Relaxed structures from a DFT study of the etch step (*N)2(*NH)SiF + HF(g) → (*N)2SiF2 + *NH2 (HF breaking the Si-N back bond (to *NH), with a neighbouring group of the surface as the proton's relay) on amorphous Si3N4 with 4.3 NH2 and 4.3 NH per nm²

They can include metastable forms, forms that only their symmetry keeps from distorting, and reference structures, such as a clean host or a free molecule. Many lattices were held, and may come from another functional. Learned potentials proposed many of the starting structures, and made any amorphous part.

A slab (2 F, 27 H, 45 N and 31 Si atoms), relaxed in r2SCAN+rVV10 with the first 39 atoms held:
105
Lattice="10.7284 0 0 0.5929 10.8538 0 0 0 22.5" pbc="T T F"
H 2.188 4.547 6
H 5.754 2.33 6.18
H 10.494 4.261 6.169
H 3.997 7.335 6.398
H 6.981 8.052 6.418
H 3.483 2.948 6.589
H 6.258 10.457 6.727
H 5.228 4.859 6.786
Si 1.007 4.577 6.898
H 1.956 8.568 7.009
H 10.335 1.802 7.179
N 3.734 6.919 7.282
Si 5.192 1.868 7.478
N 3.711 2.662 7.536
N 8.811 6.255 7.483
H 2.967 10.382 7.474
N 5.474 0.144 7.553
H 8.732 0.884 7.606
H 11.187 8.916 7.608
N 0.959 6.191 7.706
Si 7.428 7.49 7.714
N 8.138 0.096 7.828
Si 4.791 5.75 7.882
Si 2.231 7.385 7.867
N 10.335 8.554 8.019
N 1.193 3.546 8.275
Si 10.277 6.88 8.401
N 3.258 10.443 8.433
Si 10.619 2.415 8.501
N 6.178 6.616 8.522
Si 6.697 0.455 8.707
N 6.376 2.136 8.839
Si 2.889 3.427 8.774
Si 9.291 9.658 8.783
Si 8.696 4.95 8.914
N 7.897 8.588 8.904
N 9.094 3.269 8.985
N 3.942 4.813 9.137
N 2.371 7.853 9.543
Si 2.185 0.785 9.614
N 0.467 1.076 9.582
Si 3.486 9.255 9.634
Si 7.541 2.983 9.791
N 9.814 5.953 9.779
N 7.286 4.706 9.921
N 3.045 2.234 10.008
N 5.025 8.708 10.095
Si 6.726 8.978 10.098
Si 6.473 6.199 10.216
N 7.006 10.663 10.269
N 9.558 10.407 10.419
Si 3.961 5.025 10.84
N 3.251 10.512 10.825
Si 10.483 0.111 10.971
Si 1.967 7.026 11.127
N 8.097 2.123 11.184
N 5.059 6.226 11.234
N 7.049 7.637 11.178
Si 7.678 0.386 11.314
N 2.343 5.306 11.295
Si 10.04 5.639 11.43
N 4.654 3.695 11.614
Si 4.746 7.866 11.599
Si 3.634 2.38 11.652
N 10.588 4.013 11.74
N 0.379 6.935 11.822
N 0.845 9.523 11.781
Si 9.503 2.667 12.169
N 3.081 7.963 12.158
N 4.533 1.106 12.345
N 10.508 1.242 12.306
Si 4.108 10.646 12.291
H 5.213 3.889 12.434
Si 1.476 4.202 12.398
N 8.65 5.797 12.402
N 2.207 2.621 12.61
Si 7.858 7.258 12.673
Si 10.612 8.36 12.669
N 5.19 9.234 12.749
H 6.178 9.573 12.716
N 7.167 0.113 12.889
Si 2.076 9.231 12.948
H 8.513 5.002 13.041
N 8.986 8.459 13.073
Si 1.229 1.347 13.291
H 8.616 9.414 13.262
Si 5.893 1.01 13.423
N 2.821 10.711 13.416
N 8.858 3.202 13.671
H 5.065 8.951 13.724
F 6.132 2.524 13.902
N 6.695 7.134 13.95
N 1.56 4.913 13.959
H 6.127 6.295 13.965
N 0.955 8.566 14.033
H 8.079 2.698 14.068
H 1.212 5.856 14.062
H 9.567 3.374 14.376
H 1.27 4.326 14.73
F 5.302 0.334 14.757
H 1.095 7.95 14.817
N 0.719 1.842 14.858
H 7.068 7.295 14.877
H 10.655 1.323 15.219
H 1.453 1.838 15.557

A slab (2 F, 27 H, 45 N and 31 Si atoms), relaxed in r2SCAN+rVV10 with the first 39 atoms held:
105
Lattice="10.7284 0 0 0.5929 10.8538 0 0 0 22.5" pbc="T T F"
H 2.188 4.547 6
H 5.754 2.33 6.18
H 10.494 4.261 6.169
H 3.997 7.335 6.398
H 6.981 8.052 6.418
H 3.483 2.948 6.589
H 6.258 10.457 6.727
H 5.228 4.859 6.786
Si 1.007 4.577 6.898
H 1.956 8.568 7.009
H 10.335 1.802 7.179
N 3.734 6.919 7.282
Si 5.192 1.868 7.478
N 3.711 2.662 7.536
N 8.811 6.255 7.483
H 2.967 10.382 7.474
N 5.474 0.144 7.553
H 8.732 0.884 7.606
H 11.187 8.916 7.608
N 0.959 6.191 7.706
Si 7.428 7.49 7.714
N 8.138 0.096 7.828
Si 4.791 5.75 7.882
Si 2.231 7.385 7.867
N 10.335 8.554 8.019
N 1.193 3.546 8.275
Si 10.277 6.88 8.401
N 3.258 10.443 8.433
Si 10.619 2.415 8.501
N 6.178 6.616 8.522
Si 6.697 0.455 8.707
N 6.376 2.136 8.839
Si 2.889 3.427 8.774
Si 9.291 9.658 8.783
Si 8.696 4.95 8.914
N 7.897 8.588 8.904
N 9.094 3.269 8.985
N 3.942 4.813 9.137
N 2.371 7.853 9.543
Si 2.206 0.775 9.624
N 0.483 1.076 9.582
Si 3.515 9.248 9.625
Si 7.535 2.997 9.782
N 9.824 5.935 9.773
N 7.282 4.708 9.916
N 3.057 2.232 10.008
N 5.037 8.67 10.087
Si 6.736 8.963 10.147
Si 6.486 6.217 10.221
N 7.028 10.666 10.289
N 9.584 10.412 10.413
Si 3.974 5.056 10.843
N 3.292 10.502 10.827
Si 10.514 0.12 10.964
Si 1.938 7.018 11.103
N 7.199 7.591 11.135
N 8.089 2.142 11.19
Si 7.732 0.418 11.251
N 2.339 5.306 11.282
N 5.073 6.267 11.26
Si 10.023 5.623 11.425
Si 3.64 2.388 11.649
N 4.654 3.714 11.616
Si 4.669 7.908 11.645
N 10.597 4.007 11.74
N 11.073 6.942 11.796
N 0.838 9.532 11.783
Si 9.521 2.668 12.176
N 3.006 7.93 12.157
N 10.523 1.245 12.302
Si 4.19 10.578 12.299
N 4.543 1.12 12.358
H 5.203 3.914 12.442
Si 1.488 4.203 12.389
N 8.638 5.741 12.407
N 2.219 2.627 12.608
Si 7.839 7.204 12.674
Si 10.622 8.36 12.655
N 5.211 9.218 12.655
N 7.288 0.258 12.909
Si 2.083 9.239 12.943
H 8.534 4.956 13.064
N 8.986 8.412 13.153
H 7.963 10.155 13.245
Si 1.258 1.338 13.279
Si 5.862 1.033 13.418
N 2.843 10.714 13.393
H 5.381 9.019 13.637
N 8.888 3.179 13.694
F 6.146 2.525 13.909
N 1.569 4.921 13.948
H 5.993 6.375 13.871
H 1.235 5.869 14.042
N 6.708 7.086 13.977
N 0.933 8.59 14.039
H 8.119 2.659 14.09
H 8.952 8.692 14.129
H 9.613 3.317 14.391
F 5.417 0.273 14.75
H 1.263 4.343 14.721
N 0.74 1.839 14.849
H 1.12 7.922 14.771
H 7.107 6.992 14.903
H 10.692 1.297 15.215
H 1.479 1.84 15.544

A slab (2 F, 27 H, 45 N and 31 Si atoms), relaxed in r2SCAN+rVV10 with the first 39 atoms held:
105
Lattice="10.7284 0 0 0.5929 10.8538 0 0 0 22.5" pbc="T T F"
H 2.188 4.547 6
H 5.754 2.33 6.18
H 10.494 4.261 6.169
H 3.997 7.335 6.398
H 6.981 8.052 6.418
H 3.483 2.948 6.589
H 6.258 10.457 6.727
H 5.228 4.859 6.786
Si 1.007 4.577 6.898
H 1.956 8.568 7.009
H 10.335 1.802 7.179
N 3.734 6.919 7.282
Si 5.192 1.868 7.478
N 3.711 2.662 7.536
N 8.811 6.255 7.483
H 2.967 10.382 7.474
N 5.474 0.144 7.553
H 8.732 0.884 7.606
H 11.187 8.916 7.608
N 0.959 6.191 7.706
Si 7.428 7.49 7.714
N 8.138 0.096 7.828
Si 4.791 5.75 7.882
Si 2.231 7.385 7.867
N 10.335 8.554 8.019
N 1.193 3.546 8.275
Si 10.277 6.88 8.401
N 3.258 10.443 8.433
Si 10.619 2.415 8.501
N 6.178 6.616 8.522
Si 6.697 0.455 8.707
N 6.376 2.136 8.839
Si 2.889 3.427 8.774
Si 9.291 9.658 8.783
Si 8.696 4.95 8.914
N 7.897 8.588 8.904
N 9.094 3.269 8.985
N 3.942 4.813 9.137
N 2.371 7.853 9.543
Si 2.26 0.796 9.619
N 0.537 1.139 9.563
Si 3.482 9.259 9.627
Si 7.495 3.032 9.824
N 9.805 5.955 9.785
N 7.272 4.74 9.889
N 3.069 2.271 10.012
N 4.977 8.626 9.994
Si 6.636 8.916 10.038
Si 6.424 6.201 10.217
N 7.098 10.532 10.344
N 9.638 10.519 10.314
Si 3.914 5.095 10.825
N 3.419 10.555 10.805
Si 10.512 0.276 10.896
Si 1.958 7.067 11.09
N 7.029 7.593 11.101
N 2.285 5.345 11.246
N 5.01 6.28 11.243
N 7.76 2.444 11.435
Si 10.039 5.747 11.452
Si 8.422 10.33 11.513
Si 3.621 2.454 11.649
Si 4.698 7.941 11.61
N 0.959 9.696 11.613
N 4.61 3.801 11.664
N 11.103 7.071 11.733
N 10.533 4.116 11.837
N 3.029 7.99 12.136
N 4.726 1.263 12.209
N 10.447 1.366 12.267
Si 9.411 2.8 12.299
Si 4.371 10.697 12.254
Si 1.464 4.286 12.41
Si 10.632 8.58 12.416
N 8.954 8.864 12.375
Si 6.43 1.733 12.454
N 8.728 6.029 12.507
Si 7.916 7.506 12.547
N 2.187 2.69 12.608
H 4.918 4.1 12.584
N 5.256 9.274 12.584
Si 2.139 9.359 12.834
N 7.359 0.384 12.897
Si 1.243 1.372 13.204
H 8.558 5.295 13.193
N 2.938 10.829 13.308
H 5.756 9.105 13.454
F 6.251 2.722 13.712
H 7.808 10.67 13.72
N 8.933 3.293 13.863
N 1.673 5.072 13.909
H 1.591 6.08 13.9
N 0.855 8.809 13.871
N 7.026 7.64 14.032
H 6.405 6.87 14.258
H 8.169 2.87 14.366
H 9.627 3.668 14.501
H 0.942 8.144 14.627
H 1.299 4.688 14.771
H 7.615 7.809 14.84
N 0.706 1.579 14.875
H 10.538 1.107 14.989
H 1.364 1.104 15.488
H 0.456 2.859 15.566
F 0.22 3.724 16.05

A slab (2 F, 27 H, 45 N and 31 Si atoms), relaxed in r2SCAN+rVV10 with the first 39 atoms held:
105
Lattice="10.7284 0 0 0.5929 10.8538 0 0 0 22.5" pbc="T T F"
H 2.188 4.547 6
H 5.754 2.33 6.18
H 10.494 4.261 6.169
H 3.997 7.335 6.398
H 6.981 8.052 6.418
H 3.483 2.948 6.589
H 6.258 10.457 6.727
H 5.228 4.859 6.786
Si 1.007 4.577 6.898
H 1.956 8.568 7.009
H 10.335 1.802 7.179
N 3.734 6.919 7.282
Si 5.192 1.868 7.478
N 3.711 2.662 7.536
N 8.811 6.255 7.483
H 2.967 10.382 7.474
N 5.474 0.144 7.553
H 8.732 0.884 7.606
H 11.187 8.916 7.608
N 0.959 6.191 7.706
Si 7.428 7.49 7.714
N 8.138 0.096 7.828
Si 4.791 5.75 7.882
Si 2.231 7.385 7.867
N 10.335 8.554 8.019
N 1.193 3.546 8.275
Si 10.277 6.88 8.401
N 3.258 10.443 8.433
Si 10.619 2.415 8.501
N 6.178 6.616 8.522
Si 6.697 0.455 8.707
N 6.376 2.136 8.839
Si 2.889 3.427 8.774
Si 9.291 9.658 8.783
Si 8.696 4.95 8.914
N 7.897 8.588 8.904
N 9.094 3.269 8.985
N 3.942 4.813 9.137
N 2.371 7.853 9.543
Si 2.261 0.793 9.62
N 0.539 1.141 9.567
Si 3.49 9.258 9.628
Si 7.494 3.038 9.819
N 9.796 5.961 9.787
N 7.27 4.743 9.88
N 3.076 2.266 10
N 4.983 8.617 10
Si 6.641 8.914 10.046
Si 6.426 6.203 10.218
N 9.641 10.516 10.311
N 7.102 10.533 10.35
Si 3.923 5.094 10.825
N 3.428 10.554 10.804
Si 10.519 0.263 10.897
Si 1.964 7.066 11.099
N 7.052 7.583 11.103
N 5.015 6.281 11.25
N 2.298 5.34 11.277
N 7.77 2.478 11.438
Si 10.033 5.741 11.444
Si 8.426 10.309 11.518
Si 3.634 2.453 11.629
N 4.635 3.794 11.637
Si 4.699 7.94 11.623
N 0.974 9.681 11.603
N 11.11 7.047 11.748
N 10.517 4.104 11.822
N 3.032 7.986 12.146
N 4.732 1.266 12.199
N 10.456 1.352 12.272
Si 9.418 2.764 12.253
Si 4.372 10.701 12.26
Si 6.434 1.715 12.446
Si 1.448 4.264 12.401
Si 10.652 8.57 12.416
N 8.984 8.857 12.358
H 4.974 4.081 12.548
N 8.694 5.994 12.5
N 2.206 2.695 12.582
Si 7.937 7.517 12.552
N 5.249 9.273 12.59
Si 2.145 9.368 12.844
N 7.28 0.316 12.877
Si 1.253 1.397 13.242
N 2.94 10.838 13.309
H 8.883 5.573 13.402
H 5.822 9.155 13.417
F 6.281 2.734 13.688
H 7.73 0.201 13.782
N 8.947 3.027 13.937
N 1.439 5.024 13.948
N 0.866 8.802 13.866
H 1.859 5.939 14.029
H 8.111 3.587 14.059
N 7.129 7.669 14.061
H 9.724 3.429 14.461
H 6.632 6.899 14.484
H 0.941 8.149 14.632
H 8.722 1.799 14.728
N 0.745 1.844 14.819
H 1.633 4.449 14.755
H 7.547 8.267 14.76
H 10.683 1.315 15.185
F 8.647 0.954 15.303
H 1.491 1.821 15.504

A slab (2 F, 27 H, 45 N and 31 Si atoms), relaxed in r2SCAN+rVV10 with the first 39 atoms held:
105
Lattice="10.7284 0 0 0.5929 10.8538 0 0 0 22.5" pbc="T T F"
H 2.188 4.547 6
H 5.754 2.33 6.18
H 10.494 4.261 6.169
H 3.997 7.335 6.398
H 6.981 8.052 6.418
H 3.483 2.948 6.589
H 6.258 10.457 6.727
H 5.228 4.859 6.786
Si 1.007 4.577 6.898
H 1.956 8.568 7.009
H 10.335 1.802 7.179
N 3.734 6.919 7.282
Si 5.192 1.868 7.478
N 3.711 2.662 7.536
N 8.811 6.255 7.483
H 2.967 10.382 7.474
N 5.474 0.144 7.553
H 8.732 0.884 7.606
H 11.187 8.916 7.608
N 0.959 6.191 7.706
Si 7.428 7.49 7.714
N 8.138 0.096 7.828
Si 4.791 5.75 7.882
Si 2.231 7.385 7.867
N 10.335 8.554 8.019
N 1.193 3.546 8.275
Si 10.277 6.88 8.401
N 3.258 10.443 8.433
Si 10.619 2.415 8.501
N 6.178 6.616 8.522
Si 6.697 0.455 8.707
N 6.376 2.136 8.839
Si 2.889 3.427 8.774
Si 9.291 9.658 8.783
Si 8.696 4.95 8.914
N 7.897 8.588 8.904
N 9.094 3.269 8.985
N 3.942 4.813 9.137
N 2.371 7.853 9.543
Si 2.193 0.788 9.608
N 0.478 1.085 9.582
Si 3.479 9.252 9.636
Si 7.536 2.992 9.785
N 9.809 5.956 9.78
N 7.282 4.706 9.912
N 3.054 2.236 10.01
N 5.021 8.719 10.087
Si 6.722 8.975 10.097
Si 6.469 6.198 10.224
N 7.016 10.666 10.285
N 9.58 10.431 10.398
Si 3.946 5.023 10.837
N 3.261 10.523 10.822
Si 10.509 0.113 10.969
Si 1.956 7.035 11.139
N 8.075 2.135 11.195
N 5.048 6.214 11.223
N 6.996 7.652 11.195
Si 7.723 0.403 11.261
N 2.333 5.307 11.298
Si 10.027 5.668 11.444
N 4.646 3.696 11.623
Si 4.771 7.856 11.591
Si 3.62 2.387 11.656
N 10.575 4.028 11.755
N 11.105 6.953 11.83
N 0.852 9.525 11.762
Si 9.502 2.683 12.178
N 3.092 7.968 12.153
N 10.496 1.248 12.305
Si 4.098 10.636 12.293
N 4.533 1.105 12.363
Si 1.467 4.212 12.405
N 8.612 5.816 12.379
H 5.161 3.929 12.462
N 2.198 2.619 12.615
Si 7.9 7.335 12.688
Si 10.54 8.399 12.672
H 6.169 9.52 12.711
N 5.182 9.234 12.753
N 7.204 0.203 12.9
Si 2.058 9.217 12.945
H 8.463 5.034 13.023
N 8.948 8.567 13.023
Si 1.219 1.341 13.293
H 8.195 10.185 13.33
N 2.815 10.707 13.414
Si 5.847 1.042 13.452
N 8.849 3.197 13.682
H 5.059 8.921 13.719
F 6.101 2.531 13.956
N 1.564 4.919 13.964
H 6.21 6.285 13.996
N 6.703 7.17 13.95
N 0.928 8.587 14.025
H 8.104 2.665 14.104
H 1.226 5.866 14.067
H 9.555 3.42 14.375
H 1.289 4.338 14.745
F 5.366 0.276 14.768
H 1.032 7.997 14.834
N 0.711 1.83 14.862
H 7.07 7.382 14.871
H 10.642 1.315 15.22
H 1.443 1.815 15.564

A slab (2 F, 27 H, 45 N and 31 Si atoms), relaxed in r2SCAN+rVV10 with the first 39 atoms held:
105
Lattice="10.7284 0 0 0.5929 10.8538 0 0 0 22.5" pbc="T T F"
H 2.188 4.547 6
H 5.754 2.33 6.18
H 10.494 4.261 6.169
H 3.997 7.335 6.398
H 6.981 8.052 6.418
H 3.483 2.948 6.589
H 6.258 10.457 6.727
H 5.228 4.859 6.786
Si 1.007 4.577 6.898
H 1.956 8.568 7.009
H 10.335 1.802 7.179
N 3.734 6.919 7.282
Si 5.192 1.868 7.478
N 3.711 2.662 7.536
N 8.811 6.255 7.483
H 2.967 10.382 7.474
N 5.474 0.144 7.553
H 8.732 0.884 7.606
H 11.187 8.916 7.608
N 0.959 6.191 7.706
Si 7.428 7.49 7.714
N 8.138 0.096 7.828
Si 4.791 5.75 7.882
Si 2.231 7.385 7.867
N 10.335 8.554 8.019
N 1.193 3.546 8.275
Si 10.277 6.88 8.401
N 3.258 10.443 8.433
Si 10.619 2.415 8.501
N 6.178 6.616 8.522
Si 6.697 0.455 8.707
N 6.376 2.136 8.839
Si 2.889 3.427 8.774
Si 9.291 9.658 8.783
Si 8.696 4.95 8.914
N 7.897 8.588 8.904
N 9.094 3.269 8.985
N 3.942 4.813 9.137
N 2.371 7.853 9.543
Si 2.258 0.794 9.606
N 0.546 1.156 9.559
Si 3.478 9.269 9.653
Si 7.507 3.019 9.826
N 9.798 5.967 9.784
N 7.27 4.745 9.897
N 3.062 2.279 9.99
N 4.979 8.638 9.968
Si 6.622 8.949 10.009
Si 6.403 6.21 10.216
N 7.097 10.546 10.348
N 9.638 10.583 10.276
Si 3.915 5.084 10.808
N 3.441 10.594 10.81
Si 10.515 0.29 10.887
Si 2.029 7.063 11.119
N 4.987 6.262 11.213
N 6.879 7.659 11.166
N 2.316 5.309 11.295
N 7.676 2.485 11.489
Si 10.039 5.763 11.45
N 0.989 9.691 11.549
Si 8.434 10.339 11.479
Si 3.488 2.406 11.64
Si 4.83 7.966 11.626
N 4.558 3.765 11.794
N 10.482 4.124 11.824
N 0.443 7.019 11.761
N 3.107 8.03 12.124
N 9.016 8.768 12.125
N 4.702 1.37 12.215
N 10.405 1.362 12.259
Si 9.389 2.788 12.318
Si 10.672 8.562 12.342
Si 4.381 10.771 12.291
Si 6.101 2.736 12.434
Si 1.399 4.266 12.414
N 8.741 6.059 12.516
Si 7.92 7.532 12.539
N 2.099 2.688 12.573
H 4.414 4.233 12.702
N 5.25 9.336 12.672
H 8.188 5.261 12.815
Si 2.159 9.382 12.807
H 6.214 9.613 12.864
F 6.542 4.263 12.984
N 8.057 10.843 13.05
N 2.322 0.004 13.311
Si 1.186 1.371 13.28
H 7.042 0.815 13.426
N 0.849 8.83 13.812
H 8.544 10.327 13.768
F 6.274 2.229 13.984
N 9.043 3.149 13.96
N 1.578 4.941 13.976
N 7.112 7.582 14.033
H 1.252 5.877 14.167
H 9.3 4.082 14.256
H 6.299 8.134 14.256
H 8.168 2.875 14.383
H 0.923 8.194 14.593
H 7.249 6.815 14.672
H 1.447 4.316 14.762
N 0.742 1.683 14.887
H 10.521 1.984 15.066
H 1.122 1.081 15.601

A slab (2 F, 27 H, 45 N and 31 Si atoms), relaxed in r2SCAN+rVV10 with the first 39 atoms held:
105
Lattice="10.7284 0 0 0.5929 10.8538 0 0 0 22.5" pbc="T T F"
H 2.188 4.547 6
H 5.754 2.33 6.18
H 10.494 4.261 6.169
H 3.997 7.335 6.398
H 6.981 8.052 6.418
H 3.483 2.948 6.589
H 6.258 10.457 6.727
H 5.228 4.859 6.786
Si 1.007 4.577 6.898
H 1.956 8.568 7.009
H 10.335 1.802 7.179
N 3.734 6.919 7.282
Si 5.192 1.868 7.478
N 3.711 2.662 7.536
N 8.811 6.255 7.483
H 2.967 10.382 7.474
N 5.474 0.144 7.553
H 8.732 0.884 7.606
H 11.187 8.916 7.608
N 0.959 6.191 7.706
Si 7.428 7.49 7.714
N 8.138 0.096 7.828
Si 4.791 5.75 7.882
Si 2.231 7.385 7.867
N 10.335 8.554 8.019
N 1.193 3.546 8.275
Si 10.277 6.88 8.401
N 3.258 10.443 8.433
Si 10.619 2.415 8.501
N 6.178 6.616 8.522
Si 6.697 0.455 8.707
N 6.376 2.136 8.839
Si 2.889 3.427 8.774
Si 9.291 9.658 8.783
Si 8.696 4.95 8.914
N 7.897 8.588 8.904
N 9.094 3.269 8.985
N 3.942 4.813 9.137
N 2.371 7.853 9.543
Si 2.253 0.792 9.606
N 0.542 1.156 9.564
Si 3.481 9.267 9.651
Si 7.504 3.023 9.829
N 9.794 5.97 9.785
N 7.264 4.742 9.886
N 3.051 2.279 9.993
N 4.981 8.637 9.971
Si 6.625 8.944 10.011
Si 6.407 6.207 10.219
N 7.096 10.543 10.35
N 9.635 10.584 10.278
Si 3.919 5.086 10.805
N 3.442 10.593 10.808
Si 10.51 0.289 10.89
Si 2.035 7.065 11.116
N 4.988 6.263 11.216
N 6.884 7.652 11.166
N 2.323 5.313 11.295
Si 10.048 5.756 11.449
N 7.675 2.501 11.5
N 0.984 9.69 11.547
Si 8.434 10.326 11.479
Si 3.495 2.409 11.636
Si 4.832 7.966 11.629
N 4.56 3.763 11.777
N 10.501 4.113 11.815
N 0.451 7.02 11.75
N 3.108 8.033 12.126
N 9.009 8.754 12.121
N 4.701 1.371 12.219
N 10.406 1.365 12.269
Si 9.369 2.805 12.32
Si 10.667 8.555 12.336
Si 4.38 10.771 12.288
Si 1.408 4.278 12.414
Si 6.096 2.731 12.451
N 8.742 6.036 12.498
Si 7.926 7.501 12.543
N 2.122 2.703 12.597
H 4.426 4.234 12.684
N 5.251 9.338 12.676
Si 2.154 9.384 12.803
H 6.215 9.616 12.863
F 6.489 4.242 13.033
H 8.482 5.259 13.103
N 8.078 10.837 13.051
Si 1.186 1.39 13.246
N 2.312 0.011 13.3
H 7.099 0.824 13.433
N 0.841 8.837 13.81
H 8.545 10.295 13.763
N 8.939 3.269 13.908
F 6.279 2.185 13.992
N 1.592 4.994 13.962
H 1.304 5.956 14.076
N 7.145 7.566 14.055
H 6.344 8.142 14.264
H 8.116 2.91 14.367
H 9.724 3.319 14.546
H 7.136 6.712 14.594
H 0.912 8.203 14.594
N 0.69 1.812 14.843
H 1.323 4.433 14.76
H 10.606 1.3 15.169
H 1.429 1.696 15.528

A slab (2 F, 27 H, 45 N and 31 Si atoms), relaxed in r2SCAN+rVV10 with the first 39 atoms held:
105
Lattice="10.7284 0 0 0.5929 10.8538 0 0 0 22.5" pbc="T T F"
H 2.188 4.547 6
H 5.754 2.33 6.18
H 10.494 4.261 6.169
H 3.997 7.335 6.398
H 6.981 8.052 6.418
H 3.483 2.948 6.589
H 6.258 10.457 6.727
H 5.228 4.859 6.786
Si 1.007 4.577 6.898
H 1.956 8.568 7.009
H 10.335 1.802 7.179
N 3.734 6.919 7.282
Si 5.192 1.868 7.478
N 3.711 2.662 7.536
N 8.811 6.255 7.483
H 2.967 10.382 7.474
N 5.474 0.144 7.553
H 8.732 0.884 7.606
H 11.187 8.916 7.608
N 0.959 6.191 7.706
Si 7.428 7.49 7.714
N 8.138 0.096 7.828
Si 4.791 5.75 7.882
Si 2.231 7.385 7.867
N 10.335 8.554 8.019
N 1.193 3.546 8.275
Si 10.277 6.88 8.401
N 3.258 10.443 8.433
Si 10.619 2.415 8.501
N 6.178 6.616 8.522
Si 6.697 0.455 8.707
N 6.376 2.136 8.839
Si 2.889 3.427 8.774
Si 9.291 9.658 8.783
Si 8.696 4.95 8.914
N 7.897 8.588 8.904
N 9.094 3.269 8.985
N 3.942 4.813 9.137
N 2.371 7.853 9.543
Si 2.262 0.792 9.609
N 0.55 1.152 9.554
Si 3.489 9.267 9.644
Si 7.507 3.02 9.825
N 9.803 5.961 9.781
N 7.268 4.741 9.89
N 3.062 2.279 9.991
N 4.986 8.629 9.971
Si 6.636 8.943 10.039
Si 6.413 6.207 10.213
N 9.643 10.569 10.282
N 7.105 10.547 10.362
Si 3.914 5.092 10.806
N 3.465 10.589 10.808
Si 10.517 0.292 10.886
Si 2.007 7.058 11.107
N 6.932 7.62 11.146
N 4.992 6.267 11.22
N 2.31 5.31 11.287
Si 10.04 5.756 11.445
N 7.678 2.497 11.49
Si 8.442 10.365 11.501
Si 3.495 2.414 11.638
Si 4.775 7.962 11.612
N 0.996 9.7 11.557
N 4.558 3.775 11.787
N 10.49 4.123 11.826
N 0.428 7.027 11.753
N 3.078 8.009 12.119
N 4.718 1.388 12.211
N 10.431 1.376 12.246
N 9.021 8.796 12.188
Si 9.393 2.787 12.317
Si 4.423 10.774 12.279
Si 6.098 2.736 12.435
Si 1.404 4.268 12.413
Si 10.683 8.571 12.354
N 8.75 6.056 12.511
Si 7.945 7.538 12.521
N 2.116 2.698 12.582
N 5.259 9.326 12.596
H 4.411 4.237 12.696
Si 2.176 9.39 12.801
H 8.237 5.266 12.887
F 6.53 4.272 12.992
N 7.652 0.12 13.06
N 2.349 0.01 13.302
Si 1.203 1.373 13.271
H 5.937 9.237 13.348
H 7.238 0.941 13.445
N 0.872 8.831 13.819
H 8.686 10.414 13.771
F 6.274 2.239 13.99
N 9.043 3.153 13.958
N 1.581 4.951 13.975
N 7.101 7.735 14.016
H 1.234 5.88 14.164
H 9.363 4.059 14.273
H 6.47 6.988 14.284
H 8.153 2.926 14.378
H 0.973 8.171 14.578
H 1.455 4.323 14.759
H 7.694 7.951 14.808
N 0.748 1.679 14.879
H 10.517 1.953 15.051
H 1.132 1.078 15.591
